Relaxed surfaces of Ca2Pd2Ag (Immm)

Miller indices refer to the conventional cell with roughly a = 4.5 Å, b = 5.8 Å, c = 8.4 Å. A slab's termination, or an adsorbate's site, needn't be the most stable one. Unless it was free, the lattice is the bulk crystal's, which may come from another functional.

A (112) slab (3 Ag, 6 Ca and 6 Pd atoms), relaxed in r2SCAN:
15
Lattice="5.5771 0 0 -1.2065 7.2151 0 0 0 21.6917" pbc="T T F"
Pd -0.403 6.047 7.808
Ca 3.799 3.494 7.865
Ag 0.74 1.475 8.186
Ca 2.465 6.89 8.453
Pd 1.081 4.084 8.775
Pd 2.662 1.963 10.117
Ca -0.117 6.469 10.63
Ag 2.693 4.614 10.846
Ca -0.074 2.759 11.062
Pd 3.931 0.05 11.575
Pd 4.305 5.144 12.917
Ca 2.921 2.338 13.238
Ag 0.276 0.538 13.505
Ca 1.587 5.734 13.826
Pd 0.213 3.181 13.883

A (112) slab with OH added as an adsorbate (3 Ag, 6 Ca, 1 H, 1 O and 6 Pd atoms), relaxed in r2SCAN with the first 8 atoms held:
17
Lattice="5.5771 0 0 -1.2065 7.2151 0 0 0 21.6917" pbc="T T F"
Ca 3.799 3.494 6.615
Pd -0.403 6.047 6.558
Ag 0.74 1.475 6.936
Ca 2.465 6.89 7.203
Pd 1.081 4.084 7.525
Pd 2.662 1.963 8.867
Ca -0.117 6.469 9.38
Ag 2.693 4.614 9.596
Ca -0.082 2.775 9.846
Pd 3.945 0.052 10.248
Pd 4.327 5.183 11.639
Ag 0.218 0.611 12.178
Ca 2.957 2.23 12.242
Pd 0.203 3.265 12.66
Ca 1.652 5.878 12.682
O 2.706 0.587 13.736
H 2.224 0.762 14.548

A (112) slab with O2H added as an adsorbate (3 Ag, 6 Ca, 1 H, 2 O and 6 Pd atoms), relaxed in r2SCAN with the first 8 atoms held:
18
Lattice="5.5771 0 0 -1.2065 7.2151 0 0 0 21.6917" pbc="T T F"
Ca 3.799 3.494 6.615
Pd -0.403 6.047 6.558
Ag 0.74 1.475 6.936
Ca 2.465 6.89 7.203
Pd 1.081 4.084 7.525
Pd 2.662 1.963 8.867
Ca -0.117 6.469 9.38
Ag 2.693 4.614 9.596
Ca -0.089 2.782 9.832
Pd 3.933 0.045 10.243
Pd 4.309 5.209 11.635
Ag 0.253 0.633 12.122
Ca 2.945 2.308 12.21
Pd 0.175 3.26 12.629
Ca 1.644 5.906 12.813
O 2.688 0.695 13.746
H 4.53 0.47 14.345
O 3.705 0.003 14.578
